Relaxed structures: R-3m Sb(0001) on I41/a CaWO4(001)

5 cells of Sb(0001) on 3 of CaWO4(001), with [10-10] along [110]; the film is strained by +2.3% and −1.5% in the plane and −0.6% along its normal. The learned potential PET-MAD placed the film on the substrate, for up to three pairs of terminations. DFT then relaxed up to 6 Å on each side of the interface, with the rest of the substrate held and the rest of the film rigid, and the same atoms of each slab alone.

The interface (Ca21O84Sb40W21), relaxed in r2SCAN+rVV10:
166
Lattice="5.2217 5.2217 0 -10.4434 5.2217 0 0 0 48" pbc="T T F"
O -0.893 1.166 6.857
O -4.334 4.069 6.857
O 0.888 4.069 6.857
O -6.114 6.388 6.857
O -0.893 6.388 6.857
O -4.334 9.291 6.857
W -0.005 0.004 7.842
W -5.226 5.226 7.842
W -0.005 5.226 7.842
Ca -2.615 2.612 7.866
Ca 2.607 2.612 7.866
Ca -2.615 7.833 7.866
O -6.515 4.314 8.741
O -1.293 4.314 8.741
O 3.929 4.314 8.741
O -9.156 6.133 8.744
O -3.934 6.133 8.744
O 1.287 6.133 8.744
O -1.254 1.751 9.655
O -3.97 3.473 9.658
O 1.252 3.473 9.658
O -6.475 6.973 9.655
O -1.254 6.973 9.655
O -3.97 8.695 9.658
W -5.223 2.611 10.604
W -0.001 2.611 10.604
Ca -7.834 5.222 10.596
Ca -2.612 5.222 10.596
Ca 2.609 5.222 10.596
W -5.223 7.832 10.604
O 0.816 1.363 11.583
O -6.039 3.86 11.584
O -0.817 3.86 11.584
O -4.405 6.584 11.583
O 0.816 6.584 11.583
O -6.039 9.082 11.584
O -1.793 1.351 12.469
O -3.429 3.87 12.469
O 1.793 3.87 12.469
O -7.014 6.573 12.469
O -1.793 6.573 12.469
O -3.429 9.092 12.469
Ca 0 0 13.446
W -2.611 2.611 13.446
W 2.611 2.611 13.446
Ca -5.222 5.222 13.446
Ca 0 5.222 13.446
W -2.611 7.832 13.446
O 1.351 1.793 14.424
O -6.573 3.429 14.424
O -1.351 3.429 14.424
O -3.87 7.014 14.424
O 1.351 7.014 14.424
O -6.573 8.651 14.424
O -1.351 0.818 15.283
O -3.87 4.404 15.283
O 1.351 4.404 15.283
O -6.573 6.04 15.283
O -1.351 6.04 15.283
O -3.87 9.625 15.283
Ca -5.222 2.611 16.261
Ca 0 2.611 16.261
W -7.832 5.222 16.261
W -2.611 5.222 16.261
W 2.611 5.222 16.261
Ca -5.222 7.832 16.261
O -7.014 3.962 17.239
O -1.793 3.962 17.239
O 3.429 3.962 17.239
O -8.651 6.481 17.239
O -3.429 6.481 17.239
O 1.793 6.481 17.239
O -0.818 1.26 18.098
O -4.403 3.962 18.098
O 0.818 3.962 18.098
O -6.04 6.481 18.098
O -0.818 6.481 18.098
O -4.403 9.184 18.098
W 0 0 19.076
Ca -2.611 2.611 19.076
Ca 2.611 2.611 19.076
W -5.222 5.222 19.076
W 0 5.222 19.076
Ca -2.611 7.832 19.076
O -6.481 4.404 20.054
O -1.26 4.404 20.054
O 3.962 4.403 20.054
O -9.184 6.04 20.054
O -3.962 6.04 20.054
O 1.26 6.04 20.054
O -1.23 1.788 20.927
O -3.988 3.436 20.916
O 1.231 3.437 20.922
O -6.456 7.004 20.914
O -1.233 7.01 20.921
O -3.99 8.653 20.924
W -5.22 2.613 21.913
W 0.002 2.614 21.921
Ca -7.834 5.21 21.894
Ca -2.61 5.226 21.893
Ca 2.611 5.226 21.897
W -5.225 7.825 21.914
O 0.893 1.373 22.87
O -6.105 3.849 22.868
O -0.888 3.854 22.87
O -4.34 6.588 22.865
O 0.884 6.593 22.865
O -6.112 9.067 22.865
O -1.676 1.327 23.73
O -3.538 3.908 23.703
O 1.676 3.906 23.711
O -6.902 6.526 23.697
O -1.69 6.54 23.723
O -3.537 9.116 23.733
W -2.599 2.635 24.598
W -7.838 7.819 24.569
W -2.621 7.819 24.621
Ca -5.225 5.206 24.663
Ca 0.001 5.247 24.662
Ca -5.221 10.43 24.658
O 1.474 1.721 25.601
O -6.701 3.462 25.646
O -1.47 3.533 25.613
O -3.766 6.934 25.626
O 1.479 6.994 25.621
O -6.694 8.682 25.596
Sb -0.745 5.965 28.247
Sb -1.732 1.762 28.337
Sb -4.943 4.951 28.253
Sb -3.937 9.193 28.279
Sb 2.381 2.924 28.404
Sb -4.212 2.522 29.734
Sb -3.18 6.735 29.707
Sb -7.352 5.668 29.8
Sb -0.06 3.598 29.854
Sb 4.163 4.633 29.918
Sb 0.702 1.197 32.111
Sb -2.43 4.333 32.098
Sb 1.744 5.376 32.109
Sb -5.56 7.465 32.105
Sb -1.383 8.513 32.093
Sb -1.708 1.924 33.6
Sb 2.469 2.968 33.6
Sb -4.841 5.057 33.6
Sb -0.664 6.101 33.6
Sb -3.797 9.234 33.6
Sb -4.156 2.609 35.846
Sb 0.021 3.654 35.846
Sb 4.199 4.698 35.846
Sb -7.289 5.742 35.846
Sb -3.112 6.787 35.846
Sb 0.738 1.237 37.328
Sb -6.572 3.325 37.328
Sb -2.395 4.37 37.328
Sb 1.783 5.414 37.328
Sb -5.528 7.503 37.328
Sb -1.658 1.974 39.652
Sb 2.519 3.018 39.652
Sb -4.791 5.107 39.652
Sb -0.614 6.151 39.652
Sb -3.747 9.284 39.652
Sb -4.079 2.686 41.145
Sb 0.099 3.73 41.145
Sb 4.276 4.775 41.145
Sb -7.212 5.819 41.145
Sb -3.034 6.864 41.145

The strained slab of R-3m Sb(0001) alone (Sb40), relaxed in r2SCAN+rVV10:
40
Lattice="5.2217 5.2217 0 -10.4434 5.2217 0 0 0 25.92" pbc="T T F"
Sb -1.798 1.823 6.538
Sb 2.38 2.866 6.536
Sb -4.933 4.955 6.536
Sb -0.754 6 6.538
Sb -3.888 9.131 6.535
Sb -4.217 2.543 8.048
Sb -0.037 3.587 8.048
Sb 4.139 4.631 8.048
Sb -7.351 5.674 8.047
Sb -3.173 6.719 8.047
Sb 0.689 1.184 10.34
Sb -2.444 4.317 10.339
Sb 1.733 5.362 10.339
Sb -5.577 7.45 10.339
Sb -1.4 8.494 10.34
Sb -1.722 1.908 11.838
Sb 2.456 2.953 11.838
Sb -4.855 5.041 11.838
Sb -0.677 6.086 11.838
Sb -3.81 9.219 11.838
Sb -4.17 2.594 14.083
Sb 0.008 3.638 14.083
Sb 4.185 4.683 14.083
Sb -7.303 5.727 14.083
Sb -3.125 6.771 14.083
Sb 0.725 1.221 15.565
Sb -6.586 3.31 15.565
Sb -2.408 4.354 15.565
Sb 1.769 5.399 15.565
Sb -5.541 7.487 15.565
Sb -1.672 1.958 17.889
Sb 2.505 3.003 17.889
Sb -4.805 5.091 17.889
Sb -0.628 6.136 17.889
Sb -3.761 9.269 17.889
Sb -4.092 2.671 19.382
Sb 0.085 3.715 19.382
Sb 4.262 4.759 19.382
Sb -7.225 5.804 19.382
Sb -3.048 6.848 19.382
